Relaxed crystal structures

CaZnTeSe (R3m), relaxed in r2SCAN+rVV10:
{"group": "R3m", "cell": {"a": 4.443, "c": 22.276}, "sites": [["Ca", "3a", 0, 0, 0], ["Zn", "3a", 0, 0, 0.4899], ["Te", "3a", 0, 0, 0.8612], ["Se", "3a", 0, 0, 0.3798]]}

CaZnTeSe (P3m1), relaxed in r2SCAN+rVV10:
{"group": "P3m1", "cell": {"a": 4.32, "c": 6.953}, "sites": [["Ca", "1a", 0, 0, 0], ["Zn", "1b", "1/3", "2/3", 0.4749], ["Te", "1c", "2/3", "1/3", 0.3216], ["Se", "1b", "1/3", "2/3", 0.8137]]}

CaZnTeS (R3m), relaxed in r2SCAN+rVV10:
{"group": "R3m", "cell": {"a": 4.397, "c": 21.37}, "sites": [["Ca", "3a", 0, 0, 0], ["Zn", "3a", 0, 0, 0.4806], ["Te", "3a", 0, 0, 0.855], ["S", "3a", 0, 0, 0.3713]]}
